Relaxed crystal structures

Ti5O8 (C2/m), relaxed in r2SCAN:
{"group": "C2/m", "cell": {"a": 9.345, "b": 3.956, "c": 9.146, "beta": 125.48}, "sites": [["Ti", "2a", 0, 0, 0], ["Ti", "4i", 0.7603, 0, 0.2374], ["Ti", "4i", 0.1066, 0, 0.3711], ["O", "2b", 0, 0.5, 0], ["O", "2c", 0, 0, 0.5], ["O", "4i", 0.8896, 0, 0.1324], ["O", "4i", 0.2369, 0, 0.2466], ["O", "4i", 0.6472, 0, 0.3843]]}

Ti7O11 (C2/m), relaxed in r2SCAN:
{"group": "C2/m", "cell": {"a": 9.384, "b": 3.959, "c": 11.975, "beta": 121.29}, "sites": [["Ti", "2a", 0, 0, 0], ["Ti", "4i", 0.741, 0, 0.1691], ["Ti", "4i", 0.0817, 0, 0.2728], ["Ti", "4i", 0.8377, 0, 0.4603], ["O", "2b", 0, 0.5, 0], ["O", "4i", 0.8795, 0, 0.0969], ["O", "4i", 0.2164, 0, 0.1783], ["O", "4i", 0.6191, 0, 0.2784], ["O", "4i", 0.9508, 0, 0.3581], ["O", "4i", 0.3068, 0, 0.4535]]}

Ti2O3 (C2/m), relaxed in r2SCAN:
{"group": "C2/m", "cell": {"a": 9.429, "b": 3.988, "c": 6.029, "beta": 111.16}, "sites": [["Ti", "4i", 0.1867, 0, 0.0994], ["Ti", "4i", 0.5075, 0, 0.2849], ["O", "4i", 0.6579, 0, 0.0778], ["O", "4i", 0.0054, 0, 0.2239], ["O", "4i", 0.3387, 0, 0.4062]]}

Ti3O5 (C2/m), relaxed in r2SCAN:
{"group": "C2/m", "cell": {"a": 9.319, "b": 4.021, "c": 6.272, "beta": 133.58}, "sites": [["Ti", "2a", 0, 0, 0], ["Ti", "4i", 0.7937, 0, 0.2258], ["O", "2b", 0, 0.5, 0], ["O", "4i", 0.0718, 0, 0.3783], ["O", "4i", 0.2805, 0, 0.1754]]}

Ti3O5 (C2/m), relaxed in r2SCAN:
{"group": "C2/m", "cell": {"a": 9.16, "b": 4.001, "c": 9.334, "beta": 94.15}, "sites": [["Ti", "4i", 0.2499, 0, 0.2478], ["Ti", "4i", 0.866, 0, 0.0607], ["Ti", "4i", 0.3639, 0, 0.575], ["O", "4i", 0.7521, 0, 0.2477], ["O", "4i", 0.9373, 0, 0.861], ["O", "4i", 0.4405, 0, 0.3707], ["O", "4i", 0.8314, 0, 0.5575], ["O", "4i", 0.3417, 0, 0.0561]]}

Ti3O5 (C2/m), no spin, relaxed in r2SCAN:
{"group": "C2/m", "cell": {"a": 9.113, "b": 4.016, "c": 9.327, "beta": 94.21}, "sites": [["Ti", "4i", 0.2501, 0, 0.2487], ["Ti", "4i", 0.863, 0, 0.0666], ["Ti", "4i", 0.3629, 0, 0.5718], ["O", "4i", 0.7507, 0, 0.249], ["O", "4i", 0.9387, 0, 0.8659], ["O", "4i", 0.4397, 0, 0.3689], ["O", "4i", 0.8353, 0, 0.5575], ["O", "4i", 0.3398, 0, 0.0567]]}

Ti5O8 (Cm), relaxed in r2SCAN:
{"group": "Cm", "cell": {"a": 9.426, "b": 3.962, "c": 9.461, "beta": 129.1}, "sites": [["Ti", "2a", 0.99, 0, 0.98], ["Ti", "2a", 0.3842, 0, 0.127], ["Ti", "2a", 0.7654, 0, 0.2598], ["Ti", "2a", 0.5434, 0, 0.5072], ["Ti", "2a", 0.9035, 0, 0.637], ["O", "2a", 0.5065, 0, 0.0111], ["O", "2a", 0.887, 0, 0.1278], ["O", "2a", 0.2623, 0, 0.2497], ["O", "2a", 0.648, 0, 0.3755], ["O", "2a", 1.0201, 0, 0.5082], ["O", "2a", 0.4178, 0, 0.6151], ["O", "2a", 0.7784, 0, 0.7439], ["O", "2a", 0.1311, 0, 0.8974]]}

Ti5O9 (C2/m), relaxed in r2SCAN:
{"group": "C2/m", "cell": {"a": 9.57, "b": 3.961, "c": 9.926, "beta": 125.13}, "sites": [["Ti", "2a", 0, 0, 0], ["Ti", "4i", 0.7688, 0, 0.1291], ["Ti", "4i", 0.1139, 0, 0.4363], ["O", "2b", 0, 0.5, 0], ["O", "4i", 0.0142, 0, 0.2061], ["O", "4i", 0.2523, 0, 0.0964], ["O", "4i", 0.8649, 0, 0.3499], ["O", "4i", 0.6469, 0, 0.4571]]}

Ti4O7 (C2/m), relaxed in r2SCAN:
{"group": "C2/m", "cell": {"a": 9.793, "b": 3.776, "c": 6.534, "beta": 96.35}, "sites": [["Ti", "4i", 0.0737, 0, 0.1967], ["Ti", "4i", 0.8152, 0, 0.3429], ["O", "4i", 0.8787, 0, 0.0845], ["O", "4i", 0.6117, 0, 0.2251], ["O", "4i", 0.2723, 0, 0.366], ["O", "2c", 0, 0, 0.5]]}

Ti5O9 (C2/m), relaxed in r2SCAN:
{"group": "C2/m", "cell": {"a": 9.45, "b": 3.878, "c": 8.862, "beta": 109.79}, "sites": [["Ti", "2a", 0, 0, 0], ["Ti", "4i", 0.7026, 0, 0.2097], ["Ti", "4i", 0.0284, 0, 0.3516], ["O", "2b", 0, 0.5, 0], ["O", "4i", 0.8635, 0, 0.1287], ["O", "4i", 0.1703, 0, 0.2167], ["O", "4i", 0.5558, 0, 0.3309], ["O", "4i", 0.8588, 0, 0.4212]]}

Ti5O9 (C2/m), relaxed in PBEsol:
{"group": "C2/m", "cell": {"a": 9.513, "b": 3.954, "c": 9.886, "beta": 125.37}, "sites": [["Ti", "2a", 0, 0, 0], ["Ti", "4i", 0.7673, 0, 0.1263], ["Ti", "4i", 0.1136, 0, 0.4371], ["O", "2b", 0, 0.5, 0], ["O", "4i", 0.0149, 0, 0.206], ["O", "4i", 0.2547, 0, 0.099], ["O", "4i", 0.8636, 0, 0.3491], ["O", "4i", 0.6457, 0, 0.457]]}

Ti5O8 (Cm), relaxed in r2SCAN:
{"group": "Cm", "cell": {"a": 9.347, "b": 3.949, "c": 9.104, "beta": 123.51}, "sites": [["Ti", "2a", 0, 0, 0], ["Ti", "2a", 0.7704, 0, 0.2414], ["Ti", "2a", 0.0949, 0, 0.356], ["Ti", "2a", 0.2655, 0, 0.7891], ["Ti", "2a", 0.8761, 0, 0.6078], ["O", "2a", 0.5063, 0, -0.0007], ["O", "2a", -0.0084, 0, 0.4907], ["O", "2a", 0.882, 0, 0.1169], ["O", "2a", 0.0966, 0, 0.8374], ["O", "2a", 0.2352, 0, 0.2356], ["O", "2a", 0.7728, 0, 0.759], ["O", "2a", 0.6388, 0, 0.3728], ["O", "2a", 0.3301, 0, 0.6059]]}
